Relaxed structures from a DFT study of H2O2 adsorbed on chlorinated rutile TiO2(110), with 2.6 terminal Cl and 2.6 bridging Cl per nm²

They can include metastable forms and reference structures, such as a clean host or a free molecule. Learned potentials proposed many of the starting structures, and made any amorphous part.

A slab (Cl6H14O77Ti36), relaxed in r2SCAN+rVV10 with the first 54 atoms held:
133
Lattice="10.9719 0 0 3.3121 10.4601 0 0 0 28" pbc="T T F"
H 0.694 0.504 5
H 3.074 2.247 5
H 5.455 3.991 5
H 7.835 5.734 5
H 10.216 7.477 5
H 12.597 9.221 5
H 6.2 1.511 5.433
O 2.484 1.582 5.391
O 4.865 3.325 5.391
H 8.581 3.255 5.433
H 10.962 4.998 5.433
O 7.245 5.068 5.391
H 2.371 6.741 5.433
O 9.626 6.812 5.391
H 4.751 8.485 5.433
O 12.007 8.555 5.391
H 7.132 10.228 5.433
O 3.415 10.299 5.391
O 6.676 0.872 6.001
O 9.057 2.615 6.001
O 11.438 4.358 6.001
O 2.846 6.102 6.001
O 5.227 7.845 6.001
O 7.608 9.588 6.001
Ti 0 0 7.27
Ti 5.486 0 7.27
O 9.032 0.152 7.27
O 4.321 1.591 7.27
Ti 2.381 1.743 7.27
Ti 7.867 1.743 7.27
O 11.413 1.895 7.27
O 6.701 3.335 7.27
Ti 4.761 3.487 7.27
Ti 10.247 3.487 7.27
O 2.821 3.639 7.27
O 9.082 5.078 7.27
Ti 1.656 5.23 7.27
Ti 7.142 5.23 7.27
O 5.202 5.382 7.27
O 11.463 6.821 7.27
Ti 4.037 6.973 7.27
Ti 9.523 6.973 7.27
O 7.583 7.125 7.27
O 2.871 8.565 7.27
Ti 6.417 8.717 7.27
Ti 11.903 8.717 7.27
O 9.963 8.869 7.27
O 5.252 10.308 7.27
O 6.676 0.872 8.538
O 9.057 2.615 8.538
O 11.438 4.358 8.538
O 2.846 6.102 8.538
O 5.227 7.845 8.538
O 7.608 9.588 8.538
O 2.411 1.739 9.303
O 4.765 3.457 9.295
O 7.162 5.218 9.278
O 9.548 6.971 9.286
O 11.914 8.707 9.277
O 3.342 10.458 9.271
Ti 5.909 4.307 10.449
Ti 13.11 9.575 10.385
O 8.626 0.713 10.537
Ti 1.284 0.918 10.504
O 10.998 2.454 10.539
Ti 9.072 2.624 10.539
O 7.137 2.753 10.542
O 2.415 4.198 10.534
O 9.506 4.492 10.535
O 4.802 5.945 10.522
Ti 2.857 6.094 10.54
Ti 8.369 6.119 10.479
O 11.896 6.245 10.533
O 7.184 7.69 10.524
O 3.301 7.988 10.542
O 9.563 9.439 10.545
Ti 7.609 9.59 10.517
O 5.689 9.728 10.544
Ti 6.695 0.851 10.573
O 4.76 1.007 10.566
Ti 11.466 4.345 10.596
Ti 5.242 7.827 10.645
Ti 10.679 7.789 10.617
Ti 3.596 2.617 10.727
O 4.798 3.497 11.838
O 7.169 5.221 11.781
O 9.528 6.964 11.817
O 11.919 8.714 11.8
O 3.314 10.454 11.781
O 2.388 1.719 11.854
O 11.463 4.365 12.506
O 2.858 6.054 12.487
O 5.262 7.821 12.54
O 7.611 9.564 12.514
O 6.687 0.889 12.575
O 9.059 2.626 12.557
Ti 7.164 5.226 13.55
Ti 11.92 8.699 13.63
Ti 3.309 10.45 13.574
O 9.037 0.162 13.743
Ti 7.903 1.758 13.658
O 2.885 8.547 13.711
O 11.411 1.865 13.819
O 5.266 5.393 13.807
Ti 3.944 6.873 13.756
Ti 6.471 8.749 13.816
O 10.004 8.868 13.844
O 5.215 10.265 13.824
O 4.352 1.594 13.894
O 6.748 3.344 13.857
O 2.855 3.59 13.883
Ti 10.4 3.588 13.859
O 9.084 5.086 13.86
O 11.474 6.854 13.87
O 7.575 7.084 13.87
Ti 8.693 10.388 13.872
Ti 2.369 1.726 14.034
Ti 4.794 3.493 14.036
Ti 1.702 5.223 13.971
Ti 9.534 6.972 14.058
O 11.476 4.364 15.041
O 2.877 6.114 15.004
O 7.591 9.559 15
Cl 9.112 2.627 15.632
Cl 6.706 0.754 15.681
Cl 5.195 7.846 15.687
O 12.463 9.098 15.884
O 13.663 9.923 15.942
Cl 2.236 1.572 16.247
Cl 4.888 3.674 16.245
H 11.801 9.728 16.24
Cl 9.535 7.017 16.279
H 3.341 9.259 16.251

A slab (Cl6H14O77Ti36), relaxed in r2SCAN+rVV10 with the first 54 atoms held:
133
Lattice="10.9719 0 0 3.3121 10.4601 0 0 0 28" pbc="T T F"
H 0.694 0.504 5
H 3.074 2.247 5
H 5.455 3.991 5
H 7.835 5.734 5
H 10.216 7.477 5
H 12.597 9.221 5
H 6.2 1.511 5.433
O 2.484 1.582 5.391
O 4.865 3.325 5.391
H 8.581 3.255 5.433
H 10.962 4.998 5.433
O 7.245 5.068 5.391
H 2.371 6.741 5.433
O 9.626 6.812 5.391
H 4.751 8.485 5.433
O 12.007 8.555 5.391
H 7.132 10.228 5.433
O 3.415 10.299 5.391
O 6.676 0.872 6.001
O 9.057 2.615 6.001
O 11.438 4.358 6.001
O 2.846 6.102 6.001
O 5.227 7.845 6.001
O 7.608 9.588 6.001
Ti 0 0 7.27
Ti 5.486 0 7.27
O 9.032 0.152 7.27
O 4.321 1.591 7.27
Ti 2.381 1.743 7.27
Ti 7.867 1.743 7.27
O 11.413 1.895 7.27
O 6.701 3.335 7.27
Ti 4.761 3.487 7.27
Ti 10.247 3.487 7.27
O 2.821 3.639 7.27
O 9.082 5.078 7.27
Ti 1.656 5.23 7.27
Ti 7.142 5.23 7.27
O 5.202 5.382 7.27
O 11.463 6.821 7.27
Ti 4.037 6.973 7.27
Ti 9.523 6.973 7.27
O 7.583 7.125 7.27
O 2.871 8.565 7.27
Ti 6.417 8.717 7.27
Ti 11.903 8.717 7.27
O 9.963 8.869 7.27
O 5.252 10.308 7.27
O 6.676 0.872 8.538
O 9.057 2.615 8.538
O 11.438 4.358 8.538
O 2.846 6.102 8.538
O 5.227 7.845 8.538
O 7.608 9.588 8.538
O 2.419 1.743 9.297
O 4.765 3.457 9.293
O 7.165 5.217 9.274
O 9.556 6.976 9.292
O 11.905 8.699 9.283
O 3.337 10.456 9.27
Ti 8.366 6.116 10.448
Ti 13.098 9.565 10.389
O 8.629 0.712 10.531
Ti 1.286 0.919 10.479
O 10.998 2.451 10.531
O 7.137 2.751 10.543
O 2.418 4.202 10.536
Ti 5.903 4.304 10.453
O 9.506 4.492 10.54
O 4.803 5.947 10.521
Ti 2.862 6.09 10.543
O 11.895 6.246 10.542
O 7.18 7.686 10.528
O 3.299 7.989 10.529
O 9.567 9.437 10.548
Ti 7.616 9.583 10.533
O 5.69 9.73 10.538
Ti 6.695 0.853 10.569
O 4.765 1.008 10.572
Ti 9.073 2.618 10.551
Ti 11.464 4.345 10.593
Ti 5.236 7.836 10.638
Ti 10.703 7.802 10.644
Ti 3.595 2.612 10.73
O 2.38 1.722 11.84
O 4.8 3.499 11.835
O 7.164 5.219 11.768
O 9.522 6.963 11.826
O 11.932 8.723 11.822
O 3.317 10.444 11.77
O 11.468 4.348 12.499
O 2.87 6.084 12.492
O 5.227 7.842 12.541
O 7.617 9.563 12.508
O 6.714 0.873 12.58
O 9.066 2.597 12.562
Ti 7.155 5.222 13.534
Ti 3.338 10.444 13.536
Ti 7.893 1.755 13.688
Ti 11.908 8.734 13.709
O 9.075 0.159 13.844
O 11.414 1.861 13.821
O 6.748 3.345 13.843
O 9.076 5.063 13.816
O 5.251 5.393 13.794
O 11.46 6.83 13.801
Ti 3.959 6.89 13.77
O 7.575 7.078 13.819
O 2.887 8.587 13.839
Ti 6.486 8.731 13.825
O 9.999 8.859 13.846
O 5.23 10.276 13.819
O 4.341 1.597 13.872
O 2.859 3.605 13.873
Ti 10.405 3.559 13.856
Ti 9.549 6.93 13.928
Ti 8.699 10.395 13.881
Ti 2.38 1.718 14.045
Ti 4.787 3.497 14.032
Ti 1.696 5.218 13.951
O 11.476 4.372 15.027
O 2.838 6.148 15.018
O 7.594 9.558 15
Cl 6.673 0.802 15.647
Cl 9.116 2.646 15.642
Cl 5.248 7.806 15.657
O 11.898 8.678 15.858
Cl 2.256 1.604 16.246
Cl 4.889 3.693 16.236
Cl 9.486 6.928 16.224
H 13.327 7.468 16.203
H 11.14 8.168 16.242
O 13.032 8.291 16.652

A slab (Cl6H14O77Ti36), relaxed in r2SCAN+rVV10 with the first 54 atoms held:
133
Lattice="10.9719 0 0 3.3121 10.4601 0 0 0 28" pbc="T T F"
H 0.694 0.504 5
H 3.074 2.247 5
H 5.455 3.991 5
H 7.835 5.734 5
H 10.216 7.477 5
H 12.597 9.221 5
H 6.2 1.511 5.433
O 2.484 1.582 5.391
O 4.865 3.325 5.391
H 8.581 3.255 5.433
H 10.962 4.998 5.433
O 7.245 5.068 5.391
H 2.371 6.741 5.433
O 9.626 6.812 5.391
H 4.751 8.485 5.433
O 12.007 8.555 5.391
H 7.132 10.228 5.433
O 3.415 10.299 5.391
O 6.676 0.872 6.001
O 9.057 2.615 6.001
O 11.438 4.358 6.001
O 2.846 6.102 6.001
O 5.227 7.845 6.001
O 7.608 9.588 6.001
Ti 0 0 7.27
Ti 5.486 0 7.27
O 9.032 0.152 7.27
O 4.321 1.591 7.27
Ti 2.381 1.743 7.27
Ti 7.867 1.743 7.27
O 11.413 1.895 7.27
O 6.701 3.335 7.27
Ti 4.761 3.487 7.27
Ti 10.247 3.487 7.27
O 2.821 3.639 7.27
O 9.082 5.078 7.27
Ti 1.656 5.23 7.27
Ti 7.142 5.23 7.27
O 5.202 5.382 7.27
O 11.463 6.821 7.27
Ti 4.037 6.973 7.27
Ti 9.523 6.973 7.27
O 7.583 7.125 7.27
O 2.871 8.565 7.27
Ti 6.417 8.717 7.27
Ti 11.903 8.717 7.27
O 9.963 8.869 7.27
O 5.252 10.308 7.27
O 6.676 0.872 8.538
O 9.057 2.615 8.538
O 11.438 4.358 8.538
O 2.846 6.102 8.538
O 5.227 7.845 8.538
O 7.608 9.588 8.538
O 2.411 1.739 9.304
O 4.766 3.457 9.295
O 7.163 5.218 9.278
O 9.549 6.971 9.285
O 11.914 8.707 9.277
O 3.343 10.459 9.271
Ti 5.909 4.307 10.45
Ti 13.111 9.576 10.385
O 8.627 0.713 10.538
Ti 1.283 0.918 10.505
O 10.998 2.454 10.54
Ti 9.072 2.625 10.54
O 7.138 2.753 10.541
O 2.415 4.198 10.534
O 9.507 4.492 10.535
O 4.803 5.945 10.522
Ti 2.858 6.093 10.539
Ti 8.368 6.12 10.479
O 11.897 6.245 10.532
O 7.185 7.69 10.524
O 3.301 7.988 10.541
O 9.563 9.439 10.545
Ti 7.609 9.59 10.517
O 5.69 9.729 10.544
Ti 6.696 0.85 10.572
O 4.761 1.007 10.566
Ti 11.466 4.345 10.596
Ti 5.241 7.828 10.645
Ti 10.679 7.788 10.616
Ti 3.597 2.617 10.726
O 4.799 3.497 11.838
O 7.17 5.221 11.782
O 9.529 6.963 11.816
O 11.92 8.713 11.8
O 3.315 10.453 11.78
O 2.389 1.719 11.854
O 11.463 4.367 12.506
O 2.859 6.053 12.487
O 5.263 7.821 12.54
O 7.612 9.565 12.513
O 6.688 0.89 12.575
O 9.06 2.627 12.557
Ti 7.166 5.226 13.55
Ti 11.924 8.7 13.628
Ti 3.313 10.451 13.575
O 9.038 0.162 13.742
Ti 7.904 1.756 13.658
O 2.887 8.545 13.705
O 11.412 1.866 13.816
O 5.268 5.393 13.807
Ti 3.946 6.872 13.755
Ti 6.473 8.749 13.815
O 10.005 8.868 13.843
O 5.216 10.265 13.824
O 4.353 1.594 13.895
O 6.75 3.345 13.857
O 2.857 3.591 13.882
Ti 10.4 3.588 13.859
O 9.085 5.087 13.862
O 11.476 6.856 13.872
O 7.577 7.084 13.869
Ti 8.694 10.388 13.873
Ti 2.37 1.729 14.033
Ti 4.796 3.493 14.037
Ti 1.703 5.224 13.971
Ti 9.536 6.974 14.059
O 11.477 4.364 15.041
O 2.879 6.115 15.003
O 7.592 9.559 15
Cl 9.114 2.626 15.633
Cl 6.709 0.753 15.68
Cl 5.196 7.847 15.687
O 12.508 9.114 15.893
O 13.706 9.943 15.918
Cl 2.237 1.572 16.246
Cl 4.89 3.673 16.245
H 3.393 9.285 16.225
Cl 9.538 7.02 16.28
H 11.855 9.746 16.259

A slab (Cl6H14O77Ti36), relaxed in r2SCAN+rVV10 with the first 54 atoms held:
133
Lattice="10.9719 0 0 3.3121 10.4601 0 0 0 28" pbc="T T F"
H 0.694 0.504 5
H 3.074 2.247 5
H 5.455 3.991 5
H 7.835 5.734 5
H 10.216 7.477 5
H 12.597 9.221 5
H 6.2 1.511 5.433
O 2.484 1.582 5.391
O 4.865 3.325 5.391
H 8.581 3.255 5.433
H 10.962 4.998 5.433
O 7.245 5.068 5.391
H 2.371 6.741 5.433
O 9.626 6.812 5.391
H 4.751 8.485 5.433
O 12.007 8.555 5.391
H 7.132 10.228 5.433
O 3.415 10.299 5.391
O 6.676 0.872 6.001
O 9.057 2.615 6.001
O 11.438 4.358 6.001
O 2.846 6.102 6.001
O 5.227 7.845 6.001
O 7.608 9.588 6.001
Ti 0 0 7.27
Ti 5.486 0 7.27
O 9.032 0.152 7.27
O 4.321 1.591 7.27
Ti 2.381 1.743 7.27
Ti 7.867 1.743 7.27
O 11.413 1.895 7.27
O 6.701 3.335 7.27
Ti 4.761 3.487 7.27
Ti 10.247 3.487 7.27
O 2.821 3.639 7.27
O 9.082 5.078 7.27
Ti 1.656 5.23 7.27
Ti 7.142 5.23 7.27
O 5.202 5.382 7.27
O 11.463 6.821 7.27
Ti 4.037 6.973 7.27
Ti 9.523 6.973 7.27
O 7.583 7.125 7.27
O 2.871 8.565 7.27
Ti 6.417 8.717 7.27
Ti 11.903 8.717 7.27
O 9.963 8.869 7.27
O 5.252 10.308 7.27
O 6.676 0.872 8.538
O 9.057 2.615 8.538
O 11.438 4.358 8.538
O 2.846 6.102 8.538
O 5.227 7.845 8.538
O 7.608 9.588 8.538
O 2.417 1.744 9.298
O 4.765 3.457 9.294
O 7.164 5.217 9.276
O 9.554 6.975 9.293
O 11.905 8.7 9.28
O 3.339 10.457 9.269
Ti 13.1 9.564 10.383
O 8.628 0.712 10.528
Ti 1.287 0.918 10.483
O 10.998 2.453 10.533
Ti 9.074 2.616 10.544
O 7.138 2.752 10.543
O 2.417 4.202 10.54
Ti 5.904 4.304 10.454
O 9.505 4.489 10.539
O 4.801 5.945 10.524
Ti 8.365 6.114 10.458
O 11.894 6.246 10.539
O 7.184 7.688 10.526
O 3.301 7.991 10.533
O 9.565 9.437 10.549
Ti 7.61 9.584 10.524
O 5.687 9.73 10.538
Ti 6.693 0.853 10.564
O 4.765 1.008 10.569
Ti 11.463 4.348 10.591
Ti 2.861 6.093 10.555
Ti 10.692 7.797 10.638
Ti 3.594 2.615 10.732
Ti 5.238 7.83 10.653
O 2.382 1.719 11.843
O 4.802 3.498 11.836
O 7.168 5.218 11.774
O 9.527 6.957 11.827
O 11.932 8.724 11.815
O 14.279 10.455 11.771
O 11.462 4.357 12.502
O 2.86 6.09 12.496
O 5.245 7.831 12.54
O 7.602 9.565 12.505
O 6.713 0.88 12.577
O 9.064 2.595 12.565
Ti 7.154 5.222 13.541
Ti 3.324 10.451 13.539
Ti 7.89 1.76 13.678
Ti 11.907 8.71 13.682
O 11.412 1.865 13.824
O 9.078 5.071 13.843
O 5.261 5.391 13.8
O 11.464 6.846 13.843
Ti 3.94 6.897 13.804
O 7.577 7.08 13.836
O 2.897 8.587 13.806
Ti 6.46 8.74 13.834
O 9.985 8.86 13.801
O 5.222 10.274 13.816
O 9.061 0.15 13.86
O 4.348 1.597 13.876
O 6.751 3.34 13.854
O 2.856 3.597 13.871
Ti 10.408 3.576 13.856
Ti 8.685 10.386 13.851
Ti 2.376 1.723 14.042
Ti 4.783 3.503 14.037
Ti 1.702 5.228 13.961
Ti 9.524 6.957 13.965
O 11.476 4.368 15.034
O 2.871 6.102 15.015
O 7.595 9.56 14.993
Cl 6.673 0.774 15.666
Cl 9.114 2.638 15.658
Cl 5.236 7.823 15.666
O 12.037 8.645 15.833
Cl 2.253 1.594 16.245
Cl 4.888 3.681 16.241
Cl 9.506 7.009 16.245
H 11.291 8.336 16.392
H 12.184 10.453 16.359
O 12.725 9.666 16.566

A slab (Cl6H14O77Ti36), relaxed in r2SCAN+rVV10 with the first 54 atoms held:
133
Lattice="10.9719 0 0 3.3121 10.4601 0 0 0 28" pbc="T T F"
H 0.694 0.504 5
H 3.074 2.247 5
H 5.455 3.991 5
H 7.835 5.734 5
H 10.216 7.477 5
H 12.597 9.221 5
H 6.2 1.511 5.433
O 2.484 1.582 5.391
O 4.865 3.325 5.391
H 8.581 3.255 5.433
H 10.962 4.998 5.433
O 7.245 5.068 5.391
H 2.371 6.741 5.433
O 9.626 6.812 5.391
H 4.751 8.485 5.433
O 12.007 8.555 5.391
H 7.132 10.228 5.433
O 3.415 10.299 5.391
O 6.676 0.872 6.001
O 9.057 2.615 6.001
O 11.438 4.358 6.001
O 2.846 6.102 6.001
O 5.227 7.845 6.001
O 7.608 9.588 6.001
Ti 0 0 7.27
Ti 5.486 0 7.27
O 9.032 0.152 7.27
O 4.321 1.591 7.27
Ti 2.381 1.743 7.27
Ti 7.867 1.743 7.27
O 11.413 1.895 7.27
O 6.701 3.335 7.27
Ti 4.761 3.487 7.27
Ti 10.247 3.487 7.27
O 2.821 3.639 7.27
O 9.082 5.078 7.27
Ti 1.656 5.23 7.27
Ti 7.142 5.23 7.27
O 5.202 5.382 7.27
O 11.463 6.821 7.27
Ti 4.037 6.973 7.27
Ti 9.523 6.973 7.27
O 7.583 7.125 7.27
O 2.871 8.565 7.27
Ti 6.417 8.717 7.27
Ti 11.903 8.717 7.27
O 9.963 8.869 7.27
O 5.252 10.308 7.27
O 6.676 0.872 8.538
O 9.057 2.615 8.538
O 11.438 4.358 8.538
O 2.846 6.102 8.538
O 5.227 7.845 8.538
O 7.608 9.588 8.538
O 2.419 1.742 9.301
O 4.764 3.459 9.297
O 7.163 5.217 9.279
O 9.554 6.968 9.292
O 11.912 8.695 9.282
O 3.343 10.452 9.271
Ti 5.927 4.309 10.43
Ti 13.103 9.568 10.373
O 8.635 0.708 10.515
Ti 1.29 0.92 10.489
O 11.004 2.452 10.528
O 7.138 2.755 10.543
O 2.419 4.201 10.544
O 9.507 4.493 10.546
O 4.801 5.944 10.53
Ti 8.378 6.124 10.487
O 11.896 6.244 10.548
O 7.18 7.687 10.528
O 3.301 7.989 10.545
O 9.563 9.43 10.526
Ti 7.613 9.586 10.537
O 5.687 9.73 10.549
Ti 6.697 0.843 10.551
O 4.76 1.008 10.564
Ti 9.076 2.616 10.563
Ti 11.464 4.346 10.593
Ti 2.863 6.092 10.563
Ti 10.681 7.788 10.631
Ti 3.594 2.61 10.719
Ti 5.24 7.828 10.655
O 2.379 1.727 11.843
O 4.796 3.496 11.845
O 7.155 5.234 11.776
O 9.526 6.968 11.823
O 11.922 8.72 11.827
O 3.309 10.447 11.776
O 6.72 0.833 12.514
O 9.083 2.587 12.548
O 11.463 4.343 12.512
O 2.866 6.086 12.512
O 7.636 9.559 12.513
O 5.25 7.831 12.556
Ti 7.163 5.214 13.542
Ti 3.326 10.446 13.539
Ti 7.868 1.724 13.648
Ti 11.909 8.703 13.662
O 9.054 0.142 13.844
O 4.338 1.583 13.848
O 11.41 1.849 13.84
O 6.763 3.332 13.765
O 9.077 5.062 13.841
O 5.262 5.378 13.839
Ti 3.955 6.881 13.823
O 7.59 7.084 13.848
Ti 6.5 8.738 13.813
O 5.229 10.272 13.814
Ti 4.777 3.479 13.931
O 2.867 3.597 13.892
Ti 10.395 3.554 13.855
O 11.465 6.837 13.867
O 2.889 8.579 13.856
O 10.018 8.871 13.931
Ti 8.737 10.394 13.904
Ti 1.688 5.225 13.977
Ti 2.381 1.702 14.051
Ti 9.531 6.933 14.087
O 11.465 4.346 15.038
O 2.866 6.102 15.032
O 7.616 9.583 15.008
O 6.661 0.898 15.13
Cl 9.043 2.587 15.636
H 6.249 1.585 15.697
Cl 5.251 7.837 15.669
Cl 5.081 3.447 16.197
Cl 2.272 1.587 16.253
Cl 9.446 6.866 16.286
Cl 12.311 8.825 16.337
H 10.758 10.305 16.318
O 11.042 9.674 17.023

A slab (Cl6H12O75Ti36), relaxed in r2SCAN+rVV10 with the first 54 atoms held:
129
Lattice="10.9719 0 0 3.3121 10.4601 0 0 0 28" pbc="T T F"
H 0.694 0.504 5
H 3.074 2.247 5
H 5.455 3.991 5
H 7.835 5.734 5
H 10.216 7.477 5
H 12.597 9.221 5
H 6.2 1.511 5.433
O 2.484 1.582 5.391
O 4.865 3.325 5.391
H 8.581 3.255 5.433
H 10.962 4.998 5.433
O 7.245 5.068 5.391
H 2.371 6.741 5.433
O 9.626 6.812 5.391
H 4.751 8.485 5.433
O 12.007 8.555 5.391
H 7.132 10.228 5.433
O 3.415 10.299 5.391
O 6.676 0.872 6.001
O 9.057 2.615 6.001
O 11.438 4.358 6.001
O 2.846 6.102 6.001
O 5.227 7.845 6.001
O 7.608 9.588 6.001
Ti 0 0 7.27
Ti 5.486 0 7.27
O 9.032 0.152 7.27
O 4.321 1.591 7.27
Ti 2.381 1.743 7.27
Ti 7.867 1.743 7.27
O 11.413 1.895 7.27
O 6.701 3.335 7.27
Ti 4.761 3.487 7.27
Ti 10.247 3.487 7.27
O 2.821 3.639 7.27
O 9.082 5.078 7.27
Ti 1.656 5.23 7.27
Ti 7.142 5.23 7.27
O 5.202 5.382 7.27
O 11.463 6.821 7.27
Ti 4.037 6.973 7.27
Ti 9.523 6.973 7.27
O 7.583 7.125 7.27
O 2.871 8.565 7.27
Ti 6.417 8.717 7.27
Ti 11.903 8.717 7.27
O 9.963 8.869 7.27
O 5.252 10.308 7.27
O 6.676 0.872 8.538
O 9.057 2.615 8.538
O 11.438 4.358 8.538
O 2.846 6.102 8.538
O 5.227 7.845 8.538
O 7.608 9.588 8.538
O 2.425 1.741 9.293
O 4.772 3.458 9.291
O 7.166 5.213 9.273
O 9.558 6.983 9.293
O 11.904 8.702 9.292
O 3.329 10.452 9.273
Ti 1.265 0.904 10.446
Ti 5.912 4.313 10.446
Ti 8.406 6.135 10.446
Ti 13.061 9.534 10.445
O 8.626 0.722 10.542
Ti 6.689 0.861 10.543
O 11.005 2.457 10.517
Ti 9.093 2.62 10.48
O 2.415 4.202 10.544
O 9.515 4.493 10.53
O 4.797 5.945 10.54
Ti 2.862 6.092 10.538
O 7.178 7.69 10.517
Ti 7.6 9.563 10.467
O 5.687 9.725 10.531
O 4.765 1.002 10.584
O 7.141 2.749 10.556
Ti 11.469 4.363 10.607
O 11.897 6.237 10.557
O 3.306 7.983 10.553
O 9.555 9.443 10.571
Ti 3.587 2.605 10.747
Ti 5.238 7.833 10.694
Ti 10.729 7.836 10.746
O 0.02 0.002 11.771
O 2.379 1.717 11.846
O 4.795 3.496 11.838
O 7.164 5.228 11.771
O 9.513 6.958 11.846
O 11.939 8.724 11.838
O 9.13 2.641 12.508
O 11.462 4.348 12.537
O 2.845 6.073 12.517
O 7.54 9.51 12.479
O 6.709 0.868 12.598
O 5.255 7.837 12.574
Ti 7.989 1.808 13.544
Ti 7.147 5.228 13.529
Ti 3.333 10.436 13.529
Ti 8.643 10.322 13.614
O 9.052 0.185 13.794
O 6.761 3.312 13.79
O 5.26 5.378 13.823
Ti 3.94 6.88 13.775
O 2.909 8.589 13.817
O 5.224 10.266 13.845
O 4.391 1.57 13.867
O 11.412 1.863 13.863
O 2.87 3.587 13.904
Ti 10.425 3.592 13.891
O 9.074 5.055 13.858
O 11.453 6.851 13.899
O 7.558 7.08 13.851
O 9.988 8.91 13.872
Ti 2.372 1.724 14.049
Ti 4.811 3.458 14.019
Ti 1.706 5.24 14
Ti 9.527 6.937 14.049
Ti 6.446 8.712 13.976
Ti 11.913 8.742 14.018
O 2.884 6.107 15.029
O 7.661 9.605 14.959
O 11.467 4.357 15.082
Cl 8.915 2.489 15.61
Cl 5.223 7.822 15.732
Cl 5.023 3.544 16.23
Cl 12.068 8.913 16.229
Cl 2.297 1.589 16.252
Cl 9.382 6.904 16.253
